Relaxed structures from a DFT study of an O vacancy holding one H in amorphous InGaZnO4 (cooled at 3 K/ps)

They can include metastable forms and reference structures, such as a clean host or a free molecule. Learned potentials proposed many of the starting structures, and made any amorphous part.

A periodic cell (Ga24HIn24O95Zn24, charge +1), relaxed in HSE06:
168
Lattice="12.854 0 0 0 12.854 0 0 0 12.854" pbc="T T T"
In 3.423 4.001 0.022
Ga 8.978 6.985 0.05
O 0.166 7.903 0.16
In 6.052 11.672 0.389
O 12.63 2.401 0.474
O 5.103 2.766 0.647
O 7.81 10.427 0.722
O 1.814 12.816 0.734
Ga 11.928 4.068 0.833
Zn 1.248 6.225 0.793
O 7.308 7.265 0.821
In 11.69 11.583 0.827
Ga 1.701 8.882 1.02
O 10.53 9.919 0.986
O 9.833 12.629 1.024
In 3.702 0.971 1.201
In 5.536 6.119 1.169
O 7.879 2.642 1.314
O 10.322 7.114 1.341
Ga 11.629 8.483 1.303
O 0.329 10.148 1.382
Zn 9.679 1.708 1.48
O 2.521 2.728 1.488
Zn 8.667 4.468 1.605
O 3.524 5.301 1.724
O 2.899 10.171 1.702
O 10.457 3.582 1.832
O 5.566 0.368 1.938
O 0.176 5.083 1.856
In 0.835 1.665 2.088
O 4.93 7.917 2.125
In 7.062 8.881 2.079
O 1.777 7.468 2.269
Zn 9.047 11.033 2.318
O 5.739 10.527 2.385
O 12.541 12.702 2.432
In 6.066 2.672 2.556
In 1.489 11.474 2.57
O 6.162 4.847 2.673
Ga 4.247 9.548 2.711
Zn 3.445 6.822 3.004
O 2.445 0.399 3.083
Zn 3.046 3.971 3.141
O 11.837 8.28 3.221
O 8.631 5.5 3.272
O 8.701 9.149 3.269
O 10.271 1.336 3.382
In 10.106 6.934 3.48
Zn 6.114 12.162 3.506
O 4.283 2.564 3.686
In 0.416 6.205 3.662
O 8.006 12.171 3.703
O 0.024 2.491 3.817
In 11.05 3.503 3.896
O 10.607 11.151 3.908
Ga 11.427 12.852 3.889
Ga 6.983 5.729 4.084
O 11.454 5.483 4.21
Ga 3.592 1.023 4.359
O 6.952 2.266 4.363
O 6.656 7.557 4.433
O 3.704 9.4 4.445
Ga 11.748 9.728 4.351
O 0.636 10.539 4.369
O 1.817 4.65 4.578
In 8.666 1.327 4.689
O 3.98 6.304 4.726
O 4.601 12.378 4.739
Zn 8.246 8.483 5.06
Zn 1.892 9.138 5.125
O 1.246 7.372 5.155
Zn 8.896 11.306 5.206
Zn 1.16 2.857 5.353
O 9.899 7.6 5.448
O 12.159 0.208 5.551
O 9.982 2.921 5.577
In 4.903 7.98 5.622
O 2.534 1.5 5.767
O 6.738 5.02 5.764
Ga 2.439 6.074 5.83
Zn 6.36 3.104 5.955
Ga 4.042 11.241 6.068
O 9.067 0.067 6.213
O 11.688 9.885 6.243
In 0.276 11.473 6.378
Zn 11.294 1.651 6.497
O 8.558 9.843 6.493
O 5.267 9.948 6.471
O 2.288 10.647 6.567
Zn 10.323 6.632 7.015
O 3.386 7.311 7.044
O 0.141 2.638 7.103
O 4.964 2.696 7.189
Ga 3.577 1.556 7.274
O 1.394 5.489 7.319
Ga 6.965 5.846 7.378
O 6.243 7.593 7.435
Ga 10.245 9.675 7.418
O 11.241 5.035 7.54
O 4.028 12.578 7.47
O 7.651 2.714 7.557
In 9.514 3.82 7.703
In 6.833 9.755 7.743
Zn 8.508 0.841 7.838
Ga 0.033 4.367 7.821
O 8.665 5.811 7.948
O 10.287 1.898 8.069
O 10.175 8.118 8.427
O 6.882 11.772 8.371
O 0.557 12.028 8.417
Zn 1.6 7.005 8.528
O 10.211 11.133 8.508
O 2.553 2.271 8.578
O 5.844 5.149 8.733
In 4.554 6.868 8.668
In 2.266 10.77 8.755
In 0.73 1.414 8.934
In 6.091 2.895 8.938
Ga 5.223 12.264 8.897
O 1.824 8.803 9.153
O 0.553 3.956 9.61
Zn 2.636 3.976 9.566
O 2.99 5.899 9.645
Zn 8.621 7.501 9.581
O 4.178 10.89 9.579
Zn 8.514 11.48 9.551
O 5.128 1.076 9.661
O 7.556 9.431 9.672
O 8.622 0.622 9.778
Ga 10.052 1.795 9.95
O 9.683 3.601 9.908
O 11.85 0.995 10
In 11.593 11.585 9.997
O 0.039 6.881 10.146
H 10.116 6.185 10.248
Zn 11.133 7.953 10.191
O 4.615 8.21 10.292
O 12.013 9.648 10.533
O 1.987 0.565 10.553
O 7.135 7.023 10.735
Ga 3.705 1.227 10.845
O 6.727 3.436 10.807
Ga 0.307 5.235 10.928
Zn 6.336 5.304 10.851
Ga 6.34 8.681 10.887
In 0.885 8.709 11.035
O 3.491 3.031 11.069
Ga 9.987 4.85 11.142
Ga 3.808 9.778 11.161
O 2.088 10.635 11.164
O 9.691 11.406 11.224
Zn 3.354 6.687 11.424
O 9.543 8.118 11.549
Zn 12.008 1.344 11.934
O 10.026 1.616 11.926
Ga 1.579 12.242 11.899
O 12.53 12.224 11.912
O 11.688 4.738 11.966
O 5.472 9.961 12.012
Ga 9.085 0.028 12.126
O 1.804 5.328 12.058
O 4.844 5.608 12.15
O 4.31 0.115 12.237
O 2.704 8.392 12.24
O 7.284 0.231 12.3
Zn 9.254 9.861 12.329
In 6.766 2.203 12.396
O 8.852 5.166 12.571

A periodic cell (Ga24HIn24O95Zn24, charge +1), relaxed in r2SCAN:
168
Lattice="12.854 0 0 0 12.854 0 0 0 12.854" pbc="T T T"
In 3.351 3.994 0.014
Ga 8.859 6.989 0.055
O 0.206 7.904 0.094
O 10.309 0.361 0.354
In 6.062 11.796 0.409
O 12.582 2.447 0.496
O 5.043 2.795 0.678
In 11.755 11.693 0.705
O 1.746 12.821 0.724
Zn 1.231 6.235 0.794
Ga 11.917 4.123 0.866
O 7.203 7.233 0.851
Ga 1.753 8.891 0.961
O 7.811 10.692 1.028
O 10.33 7.269 1.13
O 10.515 10.108 1.091
In 3.633 0.959 1.242
In 5.452 6.093 1.196
Ga 11.705 8.644 1.215
O 0.322 10.147 1.245
O 7.846 2.66 1.389
Zn 9.673 1.806 1.483
O 2.45 2.735 1.509
Zn 8.526 4.496 1.716
O 3.467 5.307 1.734
O 2.873 10.202 1.722
O 10.406 3.681 1.862
O 0.123 5.156 1.909
O 5.537 0.408 2.002
In 6.929 8.922 2.017
In 0.758 1.643 2.111
O 4.881 7.926 2.189
O 1.774 7.503 2.261
O 12.49 12.65 2.449
O 5.663 10.545 2.482
In 5.992 2.651 2.598
Zn 9.053 10.818 2.63
In 1.409 11.412 2.636
O 6.201 4.837 2.678
Ga 4.176 9.562 2.787
Zn 3.391 6.819 3.042
O 2.381 0.382 3.1
Zn 2.923 3.973 3.144
O 11.911 8.287 3.093
O 8.663 8.913 3.162
O 10.195 1.169 3.283
O 8.636 5.585 3.326
In 10.055 7.092 3.26
Zn 6.087 12.167 3.566
O 4.193 2.599 3.718
In 0.352 6.367 3.659
O 12.827 2.564 3.817
In 11.066 3.673 3.889
O 7.967 12.082 3.857
Ga 11.347 12.721 3.896
O 10.527 11.022 4.038
Ga 6.954 5.767 4.104
O 11.354 5.676 4.274
Ga 3.522 1.039 4.378
O 6.858 2.154 4.396
O 0.562 10.477 4.39
O 3.642 9.434 4.522
Ga 11.619 9.512 4.529
In 8.645 1.312 4.637
O 1.75 4.698 4.585
O 6.688 7.573 4.551
O 3.96 6.333 4.751
O 4.563 12.422 4.773
Zn 8.306 8.512 5.064
O 10.26 8.053 5.209
Zn 1.837 9.166 5.227
O 1.181 7.399 5.256
Zn 1.118 2.889 5.364
O 9.936 2.946 5.447
Zn 8.865 11.372 5.434
O 12.172 0.226 5.484
O 6.677 4.974 5.735
In 4.88 8.024 5.665
O 2.453 1.488 5.792
Ga 2.42 6.079 5.857
Zn 6.309 3.065 5.955
Ga 4.018 11.278 6.098
O 9.21 0.181 6.249
Zn 11.273 1.625 6.419
O 11.789 9.944 6.37
In 0.304 11.533 6.395
O 8.561 9.808 6.529
O 5.288 10.019 6.473
Zn 10.731 6.738 6.569
O 2.284 10.688 6.62
O 0.108 2.625 7.097
O 3.372 7.333 7.089
O 4.924 2.702 7.196
Ga 3.523 1.579 7.285
O 11.313 5.071 7.25
Ga 6.908 5.879 7.312
In 9.501 3.921 7.416
O 1.467 5.442 7.374
O 6.221 7.632 7.435
Ga 10.295 9.673 7.439
O 7.637 2.722 7.54
O 3.998 12.606 7.534
O 8.695 5.875 7.616
Ga 0.034 4.367 7.796
In 6.817 9.797 7.78
Zn 8.432 0.87 7.858
O 10.263 2.032 7.945
O 10.415 7.987 8.115
O 6.995 11.992 8.264
Zn 1.65 7.025 8.532
O 10.189 11.159 8.49
O 0.522 12.081 8.482
O 2.532 2.335 8.59
O 5.85 5.159 8.692
In 4.593 6.936 8.727
In 2.332 10.862 8.835
In 6.073 2.963 8.938
Ga 5.302 12.325 8.885
In 0.706 1.477 9.007
O 1.877 8.844 9.15
Zn 9.011 6.741 9.364
Zn 2.634 4.035 9.541
Zn 8.52 11.459 9.536
O 0.499 3.935 9.604
O 4.332 10.891 9.579
O 5.213 1.114 9.713
O 9.822 4.022 9.673
O 3.024 5.934 9.689
O 7.545 9.686 9.674
Ga 10.152 2.133 9.761
O 8.788 0.811 9.859
Zn 11.203 7.799 9.908
In 11.616 11.544 9.961
O 11.78 1.174 10.079
O 0.112 6.841 10.06
O 4.827 8.206 10.392
O 2.082 0.524 10.493
O 7.334 6.941 10.46
O 11.909 9.535 10.511
O 6.835 3.504 10.794
Zn 6.369 5.362 10.849
Ga 3.754 1.249 10.851
Ga 0.216 5.215 10.925
Ga 6.644 8.654 10.917
O 3.518 3.055 11.044
H 9.162 8.434 11.04
In 0.892 8.726 11.002
Ga 3.994 9.771 11.184
O 2.214 10.627 11.163
O 9.671 11.547 11.179
Ga 9.83 4.273 11.47
Zn 3.366 6.69 11.459
Ga 9.079 0.41 11.72
O 9.845 2.385 11.75
O 12.615 12.197 11.752
O 8.668 8.588 11.879
Ga 1.641 12.239 11.87
Zn 11.802 1.394 12.019
O 11.588 4.795 12.007
O 1.729 5.291 12.065
O 4.851 5.583 12.136
O 5.639 9.978 12.1
O 2.781 8.389 12.24
O 4.322 0.134 12.276
O 7.348 0.363 12.324
In 6.727 2.316 12.428
O 8.717 5.162 12.636
Zn 9.154 10.347 12.56

A periodic cell (Ga24HIn24O95Zn24, charge +1), relaxed in HSE06:
168
Lattice="12.854 0 0 0 12.854 0 0 0 12.854" pbc="T T T"
In 3.347 4.002 0.045
Ga 8.847 6.988 0.012
O 0.179 7.926 0.094
O 10.302 0.357 0.343
In 6.059 11.805 0.381
O 12.586 2.417 0.52
O 5.052 2.805 0.7
In 11.756 11.71 0.705
O 1.77 12.804 0.716
Zn 1.153 6.261 0.763
Ga 11.93 4.089 0.882
O 7.213 7.209 0.873
Ga 1.737 8.893 0.959
O 7.793 10.704 1.011
O 10.299 7.305 1.116
O 10.517 10.137 1.075
In 3.638 0.965 1.235
In 5.469 6.079 1.227
Ga 11.68 8.663 1.201
O 0.324 10.169 1.223
O 7.844 2.66 1.389
Zn 9.673 1.796 1.49
O 2.455 2.72 1.512
Zn 8.544 4.497 1.726
O 3.513 5.276 1.775
O 2.86 10.172 1.752
O 10.42 3.664 1.883
O 0.122 5.147 1.906
O 5.532 0.391 1.977
In 6.934 8.926 1.974
In 0.769 1.646 2.131
O 1.77 7.484 2.236
O 4.894 7.913 2.188
O 12.495 12.66 2.44
O 5.662 10.522 2.458
In 6.005 2.658 2.608
Zn 9.025 10.83 2.631
In 1.412 11.421 2.607
O 6.237 4.835 2.703
Ga 4.186 9.543 2.787
Zn 3.391 6.814 3.035
O 2.372 0.382 3.093
O 11.91 8.307 3.066
Zn 2.955 3.965 3.17
In 10.061 7.109 3.239
O 8.634 8.923 3.15
O 10.173 1.135 3.281
O 8.662 5.596 3.338
Zn 6.078 12.144 3.539
In 0.367 6.363 3.64
O 4.21 2.566 3.706
O 12.818 2.574 3.817
In 11.072 3.7 3.901
O 7.952 12.076 3.875
Ga 11.352 12.721 3.888
O 10.526 11.033 4.01
Ga 6.99 5.766 4.13
O 11.372 5.694 4.237
Ga 3.523 1.017 4.37
O 6.883 2.176 4.397
O 0.58 10.495 4.362
O 3.663 9.395 4.519
Ga 11.615 9.53 4.497
In 8.648 1.308 4.638
O 1.757 4.699 4.586
O 6.702 7.556 4.599
O 4.546 12.39 4.745
O 3.949 6.337 4.757
Zn 8.323 8.516 5.058
O 1.185 7.405 5.224
O 10.278 8.062 5.17
Zn 1.845 9.178 5.185
Zn 1.124 2.89 5.363
O 9.94 2.95 5.433
Zn 8.874 11.377 5.442
O 12.17 0.229 5.476
In 4.884 8.005 5.675
O 2.481 1.506 5.784
O 6.731 4.987 5.769
Ga 2.411 6.092 5.855
Zn 6.334 3.083 5.967
Ga 4.037 11.279 6.107
O 9.199 0.192 6.248
O 11.785 10.014 6.312
Zn 11.282 1.65 6.408
In 0.323 11.55 6.367
O 8.582 9.804 6.537
O 5.29 10.008 6.484
Zn 10.82 6.771 6.57
O 2.291 10.709 6.61
O 0.124 2.619 7.106
O 3.373 7.327 7.09
O 4.937 2.717 7.201
O 11.318 5.043 7.196
Ga 3.54 1.595 7.282
In 9.504 3.94 7.421
O 1.44 5.459 7.358
Ga 6.921 5.889 7.357
Ga 10.343 9.675 7.427
O 6.206 7.627 7.456
O 4.039 12.63 7.496
O 7.644 2.731 7.56
O 8.684 5.86 7.731
Ga 0.032 4.362 7.793
In 6.83 9.782 7.766
Zn 8.458 0.89 7.864
O 10.271 2.061 7.937
O 10.636 8.021 8.043
O 6.986 11.97 8.282
O 10.199 11.144 8.498
O 0.534 12.074 8.464
O 2.534 2.322 8.592
Zn 1.625 7.013 8.553
O 5.827 5.159 8.707
In 4.573 6.931 8.725
In 2.304 10.835 8.818
In 6.08 2.963 8.938
Ga 5.293 12.326 8.874
In 0.721 1.453 9.001
O 1.85 8.846 9.148
Zn 8.515 11.43 9.529
O 0.502 3.955 9.599
Zn 2.622 4.023 9.571
Zn 9.017 6.586 9.552
O 4.283 10.917 9.56
O 5.189 1.119 9.691
O 9.833 4.018 9.69
O 3.022 5.93 9.692
O 7.505 9.67 9.666
Ga 10.176 2.14 9.755
O 8.815 0.823 9.852
Zn 11.14 7.758 9.925
In 11.6 11.512 9.979
O 11.804 1.193 10.065
O 0.121 6.843 10.085
O 4.784 8.221 10.373
O 2.073 0.541 10.51
O 11.89 9.527 10.531
O 7.257 6.92 10.551
Ga 3.748 1.259 10.848
O 6.781 3.483 10.81
Ga 0.226 5.218 10.929
Zn 6.288 5.337 10.87
Ga 6.601 8.647 10.907
H 9.089 8.436 11.04
In 0.862 8.724 10.99
O 3.493 3.055 11.081
O 2.193 10.634 11.147
Ga 3.962 9.783 11.16
O 9.654 11.553 11.169
Ga 9.866 4.275 11.484
Zn 3.345 6.695 11.466
Ga 9.081 0.419 11.706
O 9.872 2.383 11.745
O 12.6 12.201 11.747
O 8.614 8.609 11.879
Ga 1.626 12.239 11.862
Zn 11.798 1.4 12.012
O 11.623 4.762 12.025
O 1.732 5.293 12.08
O 5.603 9.995 12.074
O 4.814 5.591 12.184
O 2.737 8.401 12.226
O 4.343 0.167 12.273
O 7.35 0.375 12.309
In 6.713 2.309 12.448
Zn 9.151 10.348 12.554
O 8.752 5.149 12.656

A periodic cell (Ga24HIn24O95Zn24, charge +1), relaxed in r2SCAN:
168
Lattice="12.854 0 0 0 12.854 0 0 0 12.854" pbc="T T T"
O 8.581 4.902 0.002
O 0.277 7.82 0.066
O 10.325 0.345 0.372
O 12.577 2.512 0.441
In 6.086 11.945 0.469
O 1.772 0.002 0.728
O 5.139 2.867 0.748
O 10.597 9.882 0.659
Ga 11.824 4.162 0.81
Zn 1.366 6.103 0.844
In 11.675 11.584 0.755
O 7.23 7.072 0.95
O 10.174 7.161 0.918
Ga 11.626 8.425 1.01
Ga 1.751 8.866 1.016
O 7.882 10.835 1.04
In 5.481 6.01 1.23
O 0.38 10.15 1.207
In 3.631 0.977 1.291
Zn 9.717 1.775 1.526
O 2.459 2.75 1.475
O 7.883 2.586 1.642
O 3.43 5.308 1.652
In 6.947 8.968 1.704
O 2.897 10.135 1.809
O 10.441 3.642 1.942
Zn 8.561 4.464 1.882
O 0.036 5.193 1.879
O 5.515 0.439 2.095
In 0.732 1.667 2.057
O 4.896 7.898 2.178
O 1.78 7.458 2.281
O 12.504 12.682 2.388
O 5.717 10.524 2.479
In 1.417 11.426 2.582
In 5.981 2.637 2.727
O 6.129 4.814 2.805
Ga 4.251 9.53 2.833
Zn 8.84 10.891 2.845
O 11.839 8.196 2.921
Zn 3.429 6.803 3.027
O 2.365 0.39 3.114
Zn 2.894 3.954 3.125
In 9.92 7.137 3.103
O 8.56 8.908 3.053
O 10.153 1.059 3.29
O 8.624 5.563 3.471
In 0.306 6.41 3.616
O 10.65 10.953 3.61
Zn 6.003 12.137 3.611
O 4.135 2.564 3.746
O 0.007 2.558 3.814
Ga 11.354 12.65 3.846
In 11.13 3.704 3.939
Ga 6.914 5.765 4.191
O 7.814 11.998 4.159
O 11.31 5.738 4.325
O 0.574 10.416 4.327
Ga 3.491 0.989 4.429
Ga 11.588 9.508 4.359
O 6.813 2.039 4.524
O 1.728 4.688 4.562
O 3.721 9.456 4.599
In 8.659 1.277 4.654
O 6.679 7.542 4.672
O 3.919 6.349 4.76
O 4.504 12.35 4.827
Zn 8.253 8.614 4.973
O 10.224 8.124 5.08
Zn 1.858 9.141 5.173
O 1.149 7.388 5.259
O 12.177 0.168 5.437
Zn 1.142 2.838 5.382
O 9.97 2.934 5.452
In 4.873 7.985 5.731
O 6.519 4.913 5.778
Ga 2.39 6.05 5.845
O 2.485 1.461 5.872
Zn 6.299 3 6.058
Zn 7.95 11.655 6.091
Zn 10.804 6.639 6.228
O 11.719 9.964 6.23
Ga 4.042 11.162 6.154
O 9.265 0.2 6.285
Zn 11.243 1.531 6.405
In 0.307 11.477 6.35
O 8.45 9.78 6.549
O 2.261 10.614 6.635
O 5.332 9.947 6.687
O 0.101 2.596 7.095
O 3.379 7.261 7.155
O 4.937 2.673 7.348
O 11.375 5.129 7.257
Ga 6.913 5.745 7.34
Ga 10.225 9.686 7.262
Ga 3.575 1.478 7.371
O 1.509 5.392 7.388
O 6.16 7.471 7.449
In 9.594 3.943 7.454
O 8.717 5.875 7.452
O 7.653 2.854 7.617
O 4.008 12.495 7.587
Zn 8.445 1.035 7.83
Ga 0.061 4.334 7.802
O 7.043 12.187 7.847
O 10.311 2.024 7.956
O 10.457 7.952 7.973
In 6.892 9.434 7.977
Zn 1.768 6.982 8.544
O 10.164 11.04 8.49
O 0.507 12.053 8.451
O 2.525 2.279 8.612
In 4.631 6.917 8.823
In 2.312 10.867 8.848
O 6.02 5.207 8.917
Ga 5.443 12.125 8.862
In 0.706 1.423 9
Zn 8.979 7.003 9.039
In 6.104 2.866 9.08
H 8.003 8.357 9.092
O 1.969 8.805 9.22
Zn 11.715 8 9.317
Zn 8.53 11.649 9.409
O 0.524 3.92 9.617
Zn 2.65 3.977 9.569
O 9.954 3.973 9.638
O 5.28 0.939 9.701
O 3.089 5.895 9.75
O 4.227 10.91 9.687
O 8.774 0.802 9.829
Ga 10.187 2.118 9.789
O 6.922 10.534 9.799
O 0.174 6.808 10.036
In 11.572 11.559 9.975
O 11.79 1.111 10.085
O 12.064 9.555 10.338
O 5.074 8.272 10.433
O 2.107 0.469 10.511
Ga 3.826 1.133 10.843
O 7.002 3.45 10.836
O 8.61 6.186 10.772
Ga 0.174 5.177 10.944
Zn 6.674 5.361 10.877
O 3.671 2.982 10.991
In 0.956 8.707 11.066
Ga 6.581 9.23 11.088
O 9.651 11.565 11.145
Ga 3.911 9.784 11.258
O 2.14 10.592 11.264
Ga 9.615 4.39 11.381
Zn 3.429 6.616 11.536
Ga 9.078 0.42 11.735
O 9.797 2.366 11.73
O 12.565 12.176 11.801
O 8.113 8.649 11.882
Ga 1.575 12.232 11.9
O 11.479 4.854 11.963
O 1.748 5.218 12.043
Zn 11.772 1.349 12.057
O 5.029 5.586 12.085
O 2.85 8.34 12.257
O 5.447 10.123 12.323
O 4.364 0.167 12.354
O 7.37 0.476 12.38
Zn 9.086 10.225 12.417
In 6.924 2.478 12.601
Ga 8.675 6.886 12.618
In 3.443 3.926 12.811

A periodic cell (Ga24HIn24O95Zn24, charge +1), relaxed in HSE06:
168
Lattice="12.854 0 0 0 12.854 0 0 0 12.854" pbc="T T T"
O 8.622 4.926 0.003
O 0.264 7.848 0.065
O 10.33 0.347 0.366
O 12.582 2.501 0.462
In 6.086 11.937 0.454
O 10.613 9.912 0.659
In 11.692 11.602 0.747
O 1.788 12.841 0.727
O 5.124 2.855 0.759
Ga 11.823 4.144 0.821
Zn 1.306 6.132 0.824
O 7.219 7.091 0.932
O 10.166 7.199 0.925
Ga 11.621 8.449 1.019
Ga 1.75 8.872 1.019
O 7.865 10.823 1.048
In 5.49 6.013 1.237
O 0.388 10.166 1.206
In 3.631 0.975 1.286
Zn 9.702 1.762 1.536
O 2.457 2.734 1.483
O 7.866 2.585 1.6
O 3.462 5.288 1.67
In 6.955 8.962 1.723
O 2.884 10.12 1.844
Zn 8.562 4.454 1.87
O 0.013 5.203 1.879
O 10.443 3.625 1.957
O 5.511 0.418 2.072
In 0.737 1.661 2.07
O 4.896 7.883 2.183
O 1.773 7.447 2.266
O 12.506 12.681 2.391
O 5.713 10.496 2.474
In 1.414 11.427 2.584
In 5.992 2.637 2.718
O 6.161 4.812 2.792
Ga 4.252 9.511 2.838
O 11.835 8.204 2.926
Zn 8.829 10.895 2.868
Zn 3.423 6.791 3.021
O 2.356 0.386 3.111
Zn 2.918 3.943 3.134
In 9.926 7.148 3.103
O 8.556 8.906 3.067
O 10.122 1.012 3.287
O 8.635 5.581 3.452
In 0.307 6.409 3.612
O 10.647 10.948 3.626
Zn 5.99 12.118 3.592
O 4.154 2.538 3.728
O 12.85 2.559 3.814
Ga 11.353 12.64 3.847
In 11.135 3.717 3.94
Ga 6.932 5.763 4.185
O 7.791 11.993 4.178
O 11.321 5.739 4.319
O 0.568 10.422 4.331
Ga 3.49 0.978 4.418
Ga 11.582 9.508 4.366
O 6.848 2.071 4.506
O 1.734 4.687 4.556
O 3.727 9.427 4.6
In 8.665 1.269 4.665
O 6.679 7.531 4.685
O 3.907 6.353 4.764
O 4.485 12.33 4.807
Zn 8.254 8.606 4.987
O 10.225 8.116 5.08
O 1.152 7.388 5.239
Zn 1.86 9.146 5.159
O 12.166 0.151 5.443
Zn 1.143 2.847 5.38
O 9.985 2.93 5.44
In 4.869 7.971 5.733
O 6.533 4.919 5.771
Ga 2.383 6.053 5.841
O 2.51 1.492 5.857
Zn 6.307 3.008 6.05
Zn 7.939 11.656 6.109
Zn 10.808 6.632 6.232
O 11.713 9.96 6.237
Ga 4.045 11.166 6.157
O 9.25 0.204 6.291
Zn 11.258 1.55 6.4
In 0.297 11.467 6.35
O 8.447 9.778 6.568
O 2.261 10.629 6.631
O 5.33 9.944 6.68
O 0.113 2.596 7.106
O 3.389 7.249 7.162
O 4.949 2.683 7.348
O 11.373 5.114 7.255
Ga 6.913 5.745 7.335
Ga 10.222 9.685 7.277
Ga 3.58 1.501 7.363
O 1.492 5.403 7.375
O 6.151 7.465 7.447
In 9.597 3.941 7.462
O 8.714 5.86 7.454
O 7.658 2.858 7.619
O 4.027 12.522 7.555
Zn 8.454 1.041 7.839
Ga 0.063 4.332 7.807
O 7.037 12.202 7.865
O 10.314 2.036 7.953
O 10.456 7.959 7.995
In 6.876 9.425 7.97
O 0.524 12.048 8.44
O 10.173 11.036 8.504
O 2.524 2.272 8.615
Zn 1.779 6.973 8.552
In 4.638 6.904 8.821
In 2.299 10.843 8.833
Ga 5.425 12.152 8.842
O 6.028 5.208 8.915
In 0.723 1.395 8.994
Zn 8.969 6.996 9.037
In 6.116 2.869 9.068
H 7.959 8.337 9.094
O 1.948 8.809 9.216
Zn 11.724 8.022 9.331
Zn 8.526 11.64 9.418
O 0.528 3.947 9.62
Zn 2.635 3.971 9.599
O 9.946 3.969 9.645
O 4.216 10.918 9.648
O 5.26 0.961 9.693
O 8.798 0.799 9.83
Ga 10.203 2.118 9.785
O 3.101 5.899 9.753
O 6.928 10.507 9.778
In 11.562 11.559 9.991
O 11.81 1.114 10.071
O 0.176 6.823 10.054
O 12.085 9.575 10.344
O 5.064 8.277 10.421
O 2.103 0.48 10.522
Ga 3.815 1.149 10.846
O 6.959 3.426 10.85
O 8.606 6.186 10.777
Ga 0.181 5.191 10.95
Zn 6.683 5.344 10.885
O 3.628 2.987 11.03
In 0.963 8.719 11.068
Ga 6.581 9.225 11.077
Ga 3.913 9.793 11.228
O 2.15 10.6 11.249
O 9.651 11.566 11.15
Ga 9.636 4.391 11.388
Zn 3.441 6.62 11.542
Ga 9.09 0.425 11.731
O 9.828 2.362 11.717
O 12.57 12.183 11.797
O 8.114 8.654 11.87
Ga 1.578 12.232 11.897
O 11.497 4.843 11.973
Zn 11.77 1.364 12.053
O 1.751 5.231 12.054
O 5.034 5.59 12.105
O 2.836 8.352 12.251
O 5.442 10.146 12.285
O 4.379 0.196 12.352
O 7.378 0.458 12.369
Zn 9.085 10.226 12.433
In 6.868 2.428 12.59
Ga 8.677 6.896 12.616
In 3.431 3.931 12.84
